Relaxed structures: amorphous Al0.6Si0.4N1.13 on 4H-SiC

The learned potential PET-MAD made the insulator by melting and quenching. DFT then relaxed each cell, the stacks only partly.

A periodic stack with two interfaces, and hydrogen caps where the channel is cut (Al36C120H24N76Si144), relaxed in r2SCAN:
400
Lattice="9.2284 5.328 0 -9.2284 5.328 0 0 0 45.282" pbc="T T T"
Si 0.018 5.334 0.036
Si 1.561 7.948 0.001
Si -1.528 2.648 0.085
Si -3.033 5.268 0.056
Si 4.571 7.96 0.065
C 1.542 9.764 0.537
C -4.608 4.418 0.628
C 1.553 4.41 0.594
C 4.624 4.417 0.608
C -6.147 7.085 0.614
C -3.084 7.076 0.583
C -0.009 7.114 0.65
C 6.146 7.075 0.602
C -1.566 9.742 0.608
C -0.019 1.732 0.655
C -1.511 4.41 0.697
C 3.074 7.069 0.695
Si -0.001 1.766 2.525
Si -7.688 4.444 2.469
Si -4.619 4.439 2.511
Si -1.532 4.433 2.549
Si 1.544 4.434 2.496
Si 4.617 4.435 2.508
Si -6.15 7.099 2.498
Si -3.079 7.1 2.503
Si -0.002 7.11 2.518
Si 3.073 7.097 2.539
Si 6.151 7.093 2.518
Si -1.543 9.762 2.508
C -1.538 0.888 3.142
C 1.538 0.888 3.142
C -6.152 3.552 3.142
C -3.076 3.552 3.142
C 0 3.552 3.142
C 3.076 3.552 3.142
C 6.152 3.552 3.142
C -4.614 6.216 3.142
C -1.538 6.216 3.142
C 1.538 6.216 3.142
C 4.614 6.216 3.142
C 0 8.88 3.142
Si -1.538 0.888 5.036
Si 1.538 0.888 5.036
Si -6.152 3.552 5.036
Si -3.076 3.552 5.036
Si 0 3.552 5.036
Si 3.076 3.552 5.036
Si 6.152 3.552 5.036
Si -4.614 6.216 5.036
Si -1.538 6.216 5.036
Si 1.538 6.216 5.036
Si 4.614 6.216 5.036
Si 0 8.88 5.036
C -3.076 1.776 5.666
C 0 1.776 5.666
C 3.076 1.776 5.666
C -7.69 4.44 5.666
C -4.614 4.44 5.666
C -1.538 4.44 5.666
C 1.538 4.44 5.666
C 4.614 4.44 5.666
C 7.69 4.44 5.666
C -3.076 7.104 5.666
C 0 7.104 5.666
C 3.076 7.104 5.666
Si -3.076 1.776 7.554
Si 0 1.776 7.554
Si 3.076 1.776 7.554
Si -7.69 4.44 7.554
Si -4.614 4.44 7.554
Si -1.538 4.44 7.554
Si 1.538 4.44 7.554
Si 4.614 4.44 7.554
Si 7.69 4.44 7.554
Si -3.076 7.104 7.554
Si 0 7.104 7.554
Si 3.076 7.104 7.554
C 0 0 8.178
C -4.614 2.664 8.178
C -1.538 2.664 8.178
C 1.538 2.664 8.178
C 4.614 2.664 8.178
C -6.152 5.328 8.178
C -3.076 5.328 8.178
C 0 5.328 8.178
C 3.076 5.328 8.178
C 6.152 5.328 8.178
C -1.538 7.992 8.178
C 1.538 7.992 8.178
Si 0 0 10.071
Si -4.614 2.664 10.071
Si -1.538 2.664 10.071
Si 1.538 2.664 10.071
Si 4.614 2.664 10.071
Si -6.152 5.328 10.071
Si -3.076 5.328 10.071
Si 0 5.328 10.071
Si 3.076 5.328 10.071
Si 6.152 5.328 10.071
Si -1.538 7.992 10.071
Si 1.538 7.992 10.071
C -3.076 1.776 10.702
C 0 1.776 10.702
C 3.076 1.776 10.702
C -7.69 4.44 10.702
C -4.614 4.44 10.702
C -1.538 4.44 10.702
C 1.538 4.44 10.702
C 4.614 4.44 10.702
C 7.69 4.44 10.702
C -3.076 7.104 10.702
C 0 7.104 10.702
C 3.076 7.104 10.702
H -3.076 1.776 11.772
H 0 1.776 11.772
H 3.076 1.776 11.772
H -7.69 4.44 11.772
H -4.614 4.44 11.772
H -1.538 4.44 11.772
H 1.538 4.44 11.772
H 4.614 4.44 11.772
H 7.69 4.44 11.772
H -3.076 7.104 11.772
H 0 7.104 11.772
H 3.076 7.104 11.772
H -3.076 1.776 15.632
H 0 1.776 15.632
H 3.076 1.776 15.632
H -7.69 4.44 15.632
H -4.614 4.44 15.632
H -1.538 4.44 15.632
H 1.538 4.44 15.632
H 4.614 4.44 15.632
H 7.69 4.44 15.632
H -3.076 7.104 15.632
H 0 7.104 15.632
H 3.076 7.104 15.632
C -3.076 1.776 16.702
C 0 1.776 16.702
C 3.076 1.776 16.702
C -7.69 4.44 16.702
C -4.614 4.44 16.702
C -1.538 4.44 16.702
C 1.538 4.44 16.702
C 4.614 4.44 16.702
C 7.69 4.44 16.702
C -3.076 7.104 16.702
C 0 7.104 16.702
C 3.076 7.104 16.702
Si 0 0 17.333
Si -4.614 2.664 17.333
Si -1.538 2.664 17.333
Si 1.538 2.664 17.333
Si 4.614 2.664 17.333
Si -6.152 5.328 17.333
Si -3.076 5.328 17.333
Si 0 5.328 17.333
Si 3.076 5.328 17.333
Si 6.152 5.328 17.333
Si -1.538 7.992 17.333
Si 1.538 7.992 17.333
C 0 0 19.227
C -4.614 2.664 19.227
C -1.538 2.664 19.227
C 1.538 2.664 19.227
C 4.614 2.664 19.227
C -6.152 5.328 19.227
C -3.076 5.328 19.227
C 0 5.328 19.227
C 3.076 5.328 19.227
C 6.152 5.328 19.227
C -1.538 7.992 19.227
C 1.538 7.992 19.227
Si -3.076 1.776 19.85
Si 0 1.776 19.85
Si 3.076 1.776 19.85
Si -7.69 4.44 19.85
Si -4.614 4.44 19.85
Si -1.538 4.44 19.85
Si 1.538 4.44 19.85
Si 4.614 4.44 19.85
Si 7.69 4.44 19.85
Si -3.076 7.104 19.85
Si 0 7.104 19.85
Si 3.076 7.104 19.85
C -3.076 1.776 21.738
C 0 1.776 21.738
C 3.076 1.776 21.738
C -7.69 4.44 21.738
C -4.614 4.44 21.738
C -1.538 4.44 21.738
C 1.538 4.44 21.738
C 4.614 4.44 21.738
C 7.69 4.44 21.738
C -3.076 7.104 21.738
C 0 7.104 21.738
C 3.076 7.104 21.738
Si -1.538 0.888 22.369
Si 1.538 0.888 22.369
Si -6.152 3.552 22.369
Si -3.076 3.552 22.369
Si 0 3.552 22.369
Si 3.076 3.552 22.369
Si 6.152 3.552 22.369
Si -4.614 6.216 22.369
Si -1.538 6.216 22.369
Si 1.538 6.216 22.369
Si 4.614 6.216 22.369
Si 0 8.88 22.369
C -1.538 0.888 24.262
C 1.538 0.888 24.262
C -6.152 3.552 24.262
C -3.076 3.552 24.262
C 0 3.552 24.262
C 3.076 3.552 24.262
C 6.152 3.552 24.262
C -4.614 6.216 24.262
C -1.538 6.216 24.262
C 1.538 6.216 24.262
C 4.614 6.216 24.262
C 0 8.88 24.262
Si -3.072 1.783 24.93
Si 0 1.778 24.927
Si -7.681 4.449 24.892
Si -4.618 4.444 24.89
Si -1.539 4.426 24.91
Si 1.539 4.442 24.893
Si 4.608 4.444 24.884
Si 7.691 4.447 24.862
Si -6.153 7.101 24.88
Si -3.08 7.106 24.868
Si 0.001 7.108 24.873
Si 3.079 7.11 24.879
C 7.686 4.46 26.715
C 3.078 7.146 26.75
C -3.075 1.796 26.843
C 0.02 1.78 26.836
C 3.082 1.789 26.758
C -1.539 4.422 26.813
C -7.667 4.474 26.789
C -4.621 4.474 26.779
C 1.544 4.467 26.787
C 4.594 4.461 26.778
C -3.088 7.122 26.757
C -0.002 7.132 26.762
Si -1.551 8.027 27.31
Si -4.622 2.711 27.448
Si 1.57 2.681 27.439
Si 4.592 2.686 27.366
Si -3.08 5.33 27.357
Si -0.008 5.345 27.371
Si 6.156 5.334 27.393
Si -6.143 5.379 27.44
Si 3.082 5.402 27.386
Si 1.545 8.032 27.374
Si -0.01 10.646 27.405
Si -1.509 2.619 27.607
N 1.868 2.819 29.133
N -4.871 2.881 29.137
N 6.208 5.099 29.08
N -3.102 5.423 29.124
N 0.006 5.393 29.12
N -1.634 8 29.107
N 1.544 8.031 29.142
N -0.101 10.392 29.1
N 3.118 5.564 29.171
N -4.602 7.943 29.178
N -1.424 2.677 29.308
N -6.169 5.532 29.282
Si -3.099 7.119 29.702
Al -1.515 4.418 29.812
Al 1.557 4.521 29.78
Si 7.641 4.462 29.754
Al -0.019 7.152 29.801
Si 3.082 7.303 29.83
Si 3.079 1.908 29.929
Al 4.657 4.606 29.922
Al -4.617 4.495 30.042
Al -7.746 4.576 29.968
Al -1.333 1.617 30.99
N -3.011 7.068 31.314
N 7.682 4.765 31.398
N 2.872 7.535 31.441
N -1.534 4.634 31.61
N 1.596 4.628 31.582
N -0.145 7.199 31.628
N 3.068 2.095 31.659
N 4.51 4.543 31.702
N -7.752 4.748 31.802
N -4.602 4.587 31.928
N -2.842 1.822 31.967
Si -1.645 6.341 32.14
Al 1.609 6.445 32.196
Si 3.071 3.845 32.271
Al -0.15 9.152 32.298
N -0.097 2.052 32.4
Al 6.001 5.391 32.426
Al -3.049 3.571 32.511
Al -6.234 3.734 32.546
Al -0.003 3.922 32.497
Al -4.101 6.305 32.623
Al 1.555 1.191 32.655
N -2.479 6.346 33.615
Al -1.685 1.712 33.809
N 2.65 3.958 33.901
N 1.994 6.572 33.93
N -0.153 8.724 34.042
N -0.104 4.818 34.089
N -2.583 3.307 34.241
N 6.634 5.337 34.167
N 2.223 1.332 34.425
N 2.592 9.123 34.399
Si 1.48 5.119 34.692
Si 1.278 7.95 34.685
Al -1.649 9.228 34.927
Al -1.242 6.277 35.1
Si 2.554 2.862 35.198
Si -6.434 5.259 35.296
N -4.644 5.647 35.311
Al -0.756 3.633 35.456
N -0.928 1.794 35.629
Al -3.37 4.242 35.583
Si -4.026 7.163 35.706
N 0.511 6.925 35.915
N -2.455 7.708 35.858
Al 6.54 5.996 35.999
N 1.37 3.861 36.056
N 4.017 2.916 36.197
N -1.732 4.959 36.379
Al 0.094 0.493 36.48
N 7.843 4.754 36.606
N -4.291 3.251 36.834
N -7.366 5.246 36.758
N 4.73 5.709 36.82
Si 4.398 4.114 37.532
Si 4.098 7.157 37.506
Al -1.941 8.595 37.468
Si 0.81 6.997 37.593
Al 1.354 3.891 37.947
N 2.404 7.636 37.89
Al -1.265 5.584 38.081
Al -7.058 4.191 38.282
N 5.767 3.57 38.434
Si -3.921 3.713 38.409
N -0.703 7.627 38.358
N 0.613 5.504 38.477
N 3.091 3.955 38.626
N 0.386 2.674 38.971
N -2.643 4.677 38.975
N 4.978 7.415 39.046
N -5.378 4.375 39.383
N 0.843 9.983 39.464
Al 0.749 1.062 39.86
Al -0.289 8.619 40.021
Al 5.943 4.149 40.104
Al -5.132 6.027 40.189
Si 2.988 3.61 40.306
Al 1.327 6.061 40.294
Si 4.144 8.072 40.349
Si 0.141 3.378 40.546
Si -2.725 4.635 40.653
N 2.872 1.875 40.78
N 1.552 4.322 40.928
N 0.153 7.194 41.045
N -1.748 9.492 41.046
N 4.438 4.245 41.122
N 3.061 7.113 41.194
N -0.119 1.823 41.309
N -1.194 4.352 41.297
N -3.644 6.011 41.25
N -3.731 3.315 41.399
Al 2.938 1.728 42.686
Al -3.151 1.994 42.73
Si -1.611 9.714 42.704
Al -4.478 4.412 42.823
Si 4.531 4.434 42.792
Al -3.128 6.976 42.757
Al 0.094 7.08 42.787
Si -0.034 1.666 42.935
Si 3.043 7.061 42.887
Si -1.324 4.439 42.991
N 6.103 5.286 43.329
N 4.584 2.757 43.453
N -5.842 5.431 43.455
N 3.333 5.426 43.54
N 8.844 5.381 43.504
N -1.59 8.057 43.46
N 1.414 2.286 43.599
N -1.487 2.704 43.559
N -2.873 5.176 43.584
N -0.136 5.403 43.638
N 1.638 7.688 43.616
N 4.503 7.931 43.605
Si -6.119 5.324 45.15
Si 6.14 5.306 45.238
Si -0.04 10.616 45.233
Si 1.519 2.599 45.272
Si 3.087 5.317 45.263
Si -4.638 7.975 45.257
Si -1.543 7.975 45.262

A periodic stack with two interfaces, and hydrogen caps where the channel is cut (Al36C120H24N76Si144), relaxed in r2SCAN:
400
Lattice="9.2284 5.328 0 -9.2284 5.328 0 0 0 44.8798" pbc="T T T"
Si 0.004 5.29 0.019
Si 3.026 5.328 0.013
Si 1.59 2.675 0.054
Si -6.117 5.314 0.055
Si -3.025 5.252 0.076
Si -4.594 7.932 0.053
C 7.657 4.43 0.509
C 0.062 1.705 0.584
C -1.514 4.344 0.63
C -7.676 4.434 0.633
C 4.575 4.394 0.625
C -3.019 7.069 0.617
C 0.048 7.101 0.611
C 3.116 7.097 0.636
C 6.159 7.067 0.565
C -4.589 4.42 0.677
C 1.531 4.428 0.689
C -6.128 7.081 0.663
Si 0.01 1.759 2.495
Si -7.691 4.444 2.511
Si -4.609 4.431 2.534
Si -1.535 4.414 2.513
Si 1.535 4.44 2.537
Si 4.607 4.433 2.513
Si 7.684 4.442 2.468
Si -6.15 7.1 2.537
Si -3.062 7.1 2.518
Si 0.011 7.107 2.503
Si 3.083 7.106 2.512
Si 6.151 7.098 2.484
C -1.538 0.888 3.142
C 1.538 0.888 3.142
C -6.152 3.552 3.142
C -3.076 3.552 3.142
C 0 3.552 3.142
C 3.076 3.552 3.142
C 6.152 3.552 3.142
C -4.614 6.216 3.142
C -1.538 6.216 3.142
C 1.538 6.216 3.142
C 4.614 6.216 3.142
C 0 8.88 3.142
Si -1.538 0.888 5.036
Si 1.538 0.888 5.036
Si -6.152 3.552 5.036
Si -3.076 3.552 5.036
Si 0 3.552 5.036
Si 3.076 3.552 5.036
Si 6.152 3.552 5.036
Si -4.614 6.216 5.036
Si -1.538 6.216 5.036
Si 1.538 6.216 5.036
Si 4.614 6.216 5.036
Si 0 8.88 5.036
C -3.076 1.776 5.666
C 0 1.776 5.666
C 3.076 1.776 5.666
C -7.69 4.44 5.666
C -4.614 4.44 5.666
C -1.538 4.44 5.666
C 1.538 4.44 5.666
C 4.614 4.44 5.666
C 7.69 4.44 5.666
C -3.076 7.104 5.666
C 0 7.104 5.666
C 3.076 7.104 5.666
Si -3.076 1.776 7.554
Si 0 1.776 7.554
Si 3.076 1.776 7.554
Si -7.69 4.44 7.554
Si -4.614 4.44 7.554
Si -1.538 4.44 7.554
Si 1.538 4.44 7.554
Si 4.614 4.44 7.554
Si 7.69 4.44 7.554
Si -3.076 7.104 7.554
Si 0 7.104 7.554
Si 3.076 7.104 7.554
C 0 0 8.178
C -4.614 2.664 8.178
C -1.538 2.664 8.178
C 1.538 2.664 8.178
C 4.614 2.664 8.178
C -6.152 5.328 8.178
C -3.076 5.328 8.178
C 0 5.328 8.178
C 3.076 5.328 8.178
C 6.152 5.328 8.178
C -1.538 7.992 8.178
C 1.538 7.992 8.178
Si 0 0 10.071
Si -4.614 2.664 10.071
Si -1.538 2.664 10.071
Si 1.538 2.664 10.071
Si 4.614 2.664 10.071
Si -6.152 5.328 10.071
Si -3.076 5.328 10.071
Si 0 5.328 10.071
Si 3.076 5.328 10.071
Si 6.152 5.328 10.071
Si -1.538 7.992 10.071
Si 1.538 7.992 10.071
C -3.076 1.776 10.702
C 0 1.776 10.702
C 3.076 1.776 10.702
C -7.69 4.44 10.702
C -4.614 4.44 10.702
C -1.538 4.44 10.702
C 1.538 4.44 10.702
C 4.614 4.44 10.702
C 7.69 4.44 10.702
C -3.076 7.104 10.702
C 0 7.104 10.702
C 3.076 7.104 10.702
H -3.076 1.776 11.772
H 0 1.776 11.772
H 3.076 1.776 11.772
H -7.69 4.44 11.772
H -4.614 4.44 11.772
H -1.538 4.44 11.772
H 1.538 4.44 11.772
H 4.614 4.44 11.772
H 7.69 4.44 11.772
H -3.076 7.104 11.772
H 0 7.104 11.772
H 3.076 7.104 11.772
H -3.076 1.776 15.632
H 0 1.776 15.632
H 3.076 1.776 15.632
H -7.69 4.44 15.632
H -4.614 4.44 15.632
H -1.538 4.44 15.632
H 1.538 4.44 15.632
H 4.614 4.44 15.632
H 7.69 4.44 15.632
H -3.076 7.104 15.632
H 0 7.104 15.632
H 3.076 7.104 15.632
C -3.076 1.776 16.702
C 0 1.776 16.702
C 3.076 1.776 16.702
C -7.69 4.44 16.702
C -4.614 4.44 16.702
C -1.538 4.44 16.702
C 1.538 4.44 16.702
C 4.614 4.44 16.702
C 7.69 4.44 16.702
C -3.076 7.104 16.702
C 0 7.104 16.702
C 3.076 7.104 16.702
Si 0 0 17.333
Si -4.614 2.664 17.333
Si -1.538 2.664 17.333
Si 1.538 2.664 17.333
Si 4.614 2.664 17.333
Si -6.152 5.328 17.333
Si -3.076 5.328 17.333
Si 0 5.328 17.333
Si 3.076 5.328 17.333
Si 6.152 5.328 17.333
Si -1.538 7.992 17.333
Si 1.538 7.992 17.333
C 0 0 19.227
C -4.614 2.664 19.227
C -1.538 2.664 19.227
C 1.538 2.664 19.227
C 4.614 2.664 19.227
C -6.152 5.328 19.227
C -3.076 5.328 19.227
C 0 5.328 19.227
C 3.076 5.328 19.227
C 6.152 5.328 19.227
C -1.538 7.992 19.227
C 1.538 7.992 19.227
Si -3.076 1.776 19.85
Si 0 1.776 19.85
Si 3.076 1.776 19.85
Si -7.69 4.44 19.85
Si -4.614 4.44 19.85
Si -1.538 4.44 19.85
Si 1.538 4.44 19.85
Si 4.614 4.44 19.85
Si 7.69 4.44 19.85
Si -3.076 7.104 19.85
Si 0 7.104 19.85
Si 3.076 7.104 19.85
C -3.076 1.776 21.738
C 0 1.776 21.738
C 3.076 1.776 21.738
C -7.69 4.44 21.738
C -4.614 4.44 21.738
C -1.538 4.44 21.738
C 1.538 4.44 21.738
C 4.614 4.44 21.738
C 7.69 4.44 21.738
C -3.076 7.104 21.738
C 0 7.104 21.738
C 3.076 7.104 21.738
Si -1.538 0.888 22.369
Si 1.538 0.888 22.369
Si -6.152 3.552 22.369
Si -3.076 3.552 22.369
Si 0 3.552 22.369
Si 3.076 3.552 22.369
Si 6.152 3.552 22.369
Si -4.614 6.216 22.369
Si -1.538 6.216 22.369
Si 1.538 6.216 22.369
Si 4.614 6.216 22.369
Si 0 8.88 22.369
C -1.538 0.888 24.262
C 1.538 0.888 24.262
C -6.152 3.552 24.262
C -3.076 3.552 24.262
C 0 3.552 24.262
C 3.076 3.552 24.262
C 6.152 3.552 24.262
C -4.614 6.216 24.262
C -1.538 6.216 24.262
C 1.538 6.216 24.262
C 4.614 6.216 24.262
C 0 8.88 24.262
Si -0.003 1.776 24.876
Si 3.075 1.782 24.883
Si -4.614 4.439 24.881
Si -1.538 4.444 24.884
Si 4.611 4.446 24.895
Si 7.687 4.438 24.907
Si 1.537 4.451 24.886
Si -3.077 7.107 24.903
Si -0.006 7.114 24.908
Si 3.071 7.106 24.894
Si 6.147 7.105 24.89
Si 1.533 9.768 24.89
C -0.021 1.794 26.749
C -3.099 1.796 26.777
C 3.057 1.812 26.767
C -7.71 4.459 26.772
C -4.626 4.452 26.755
C -1.543 4.466 26.765
C 1.524 4.488 26.772
C 4.599 4.471 26.792
C 7.668 4.451 26.814
C -3.096 7.12 26.813
C -0.026 7.146 26.817
C 3.05 7.125 26.783
Si 1.498 2.712 27.349
Si -0.017 0.025 27.414
Si -4.648 2.684 27.407
Si -1.557 2.688 27.372
Si 4.593 2.702 27.413
Si -6.166 5.346 27.363
Si -3.093 5.324 27.398
Si -0.018 5.373 27.419
Si 3.064 5.364 27.429
Si 6.135 5.358 27.434
Si 1.525 8.026 27.446
Si -1.575 8.011 27.489
N -1.56 2.698 29.111
N 1.461 2.766 29.094
N -3.089 5.287 29.149
N -6.145 5.377 29.081
N -0.027 0.059 29.155
N 4.559 2.73 29.183
N -0.021 5.407 29.174
N 3.061 5.379 29.212
N 6.124 5.38 29.198
N 1.534 8.048 29.202
N 4.554 8.013 29.153
N -1.635 8.004 29.304
Al 2.969 1.821 29.73
Al -0.03 1.826 29.813
Al -3.114 1.863 29.875
Al -1.542 4.458 29.872
Al 1.504 4.503 29.855
Al -3.237 7.017 29.946
Al -7.627 4.527 30.003
Al -4.653 4.459 29.951
Al 4.608 4.499 29.954
Al 7.67 4.483 29.99
Al -0.013 7.223 30.017
Al 3.035 7.18 29.976
N 2.395 1.494 31.379
N -5.604 4.243 31.521
N -3.986 6.386 31.471
N 0.683 9.544 31.497
N -0.288 1.813 31.647
N -3.178 2.49 31.558
N -1.173 4.348 31.646
N 1.619 4.445 31.729
N 4.545 4.626 31.795
N 7.303 4.855 31.769
N 0.122 6.903 31.78
N 3.005 7.01 31.861
Si -5.631 5.867 32.046
Si 8.908 5.38 32.191
Si -1.652 2.795 32.284
Si 0.088 5.308 32.296
Al -4.781 2.835 32.43
Si 3.066 5.323 32.404
Al 1.406 2.57 32.473
Al 1.308 8.155 32.607
Si 5.988 4.384 32.782
Si -3.676 6.602 33.15
N -3.04 8.128 33.428
N -5.342 6.326 33.65
N -0.004 0.38 33.758
N -1.748 2.594 34.003
N 0.154 5.232 33.981
N -2.912 5.393 34.113
N 2.972 5.371 34.097
N 1.913 2.929 34.237
N -4.446 2.857 34.376
N 1.647 8.879 34.394
N 6.005 5.169 34.492
Si -2.846 3.723 34.663
Si 1.545 4.553 34.733
Al 7.715 6.138 34.715
Si 3.071 1.825 34.924
Al -1.274 5.882 34.892
Al 4.4 6.218 34.898
Si -8.359 4.999 34.998
Al -3.136 8.567 35.188
Al 3.203 8.628 35.337
N -7.145 6.027 35.808
N -1.874 7.307 35.979
N -4.712 7.633 35.959
N 8.686 5.215 36.077
N -2.01 4.464 36.16
N 3.322 6.79 36.332
N 1.015 4.846 36.432
Al -3.485 5.985 36.364
N -5.441 4.294 36.95
Si -0.61 4.492 37.224
Si 2.185 5.841 37.332
Si -6.631 5.542 37.375
Si -1.576 7.255 37.678
Si -0.367 10.405 37.715
Al 3.684 7.944 37.752
Al 4.504 2.673 37.87
N -0.576 5.958 38.204
N -3.202 6.759 38.16
N 3.006 4.663 38.345
N -7.964 4.821 38.267
N -1.017 8.744 38.397
N -6.047 6.778 38.481
N 2.009 7.197 38.523
N 5.068 7.139 38.65
N -0.889 3.52 38.666
N 5.467 4.172 38.681
N 7.782 5.899 38.729
Si 4.41 5.478 39.022
Al -2.174 2.188 39.076
Al 0.793 8.531 39.058
Si 7.042 4.448 39.289
Si -0.561 4.944 39.653
Al 2.293 3.488 39.752
Al -3.235 6.168 39.857
Al -6.238 5.743 40.086
Al 1.859 6.584 40.328
Al 4.634 7.801 40.403
N 1.009 4.818 40.496
N -1.783 5.512 40.694
N 3.795 6.168 40.682
N -5.807 3.87 40.76
N 0.619 7.996 40.812
N -2.8 2.37 40.864
N 1.847 1.644 40.958
N 7.017 4.485 40.968
N -4.612 6.359 40.978
N 3.52 3.723 41.21
Al 6.935 6.143 41.912
Si 3.06 2.356 42.075
Si 4.025 5.153 42.067
Al 0.52 1.501 42.34
Si 0.263 8.717 42.316
Al -2.929 8.835 42.326
Al -2.813 3.378 42.408
Al 1.347 4.534 42.413
Al -1.381 6.072 42.385
Si -6.013 3.664 42.469
Si -4.407 6.01 42.608
N 0.046 10.44 42.945
N 5.665 5.189 43.023
N -1.359 7.93 43.027
N -1.41 2.238 43.061
N -4.587 2.849 43.102
N 1.681 2.734 43.195
N -2.969 5.23 43.163
N -0.063 5.244 43.225
N -5.891 5.315 43.185
N 2.839 5.336 43.214
N -4.521 7.684 43.169
N 1.749 8.267 43.161
Si -1.464 2.526 44.803
Si -4.595 2.662 44.832
Si 6.026 5.302 44.797
Si -1.476 7.957 44.843
Si 0.023 10.577 44.75
Si 1.618 7.997 44.872
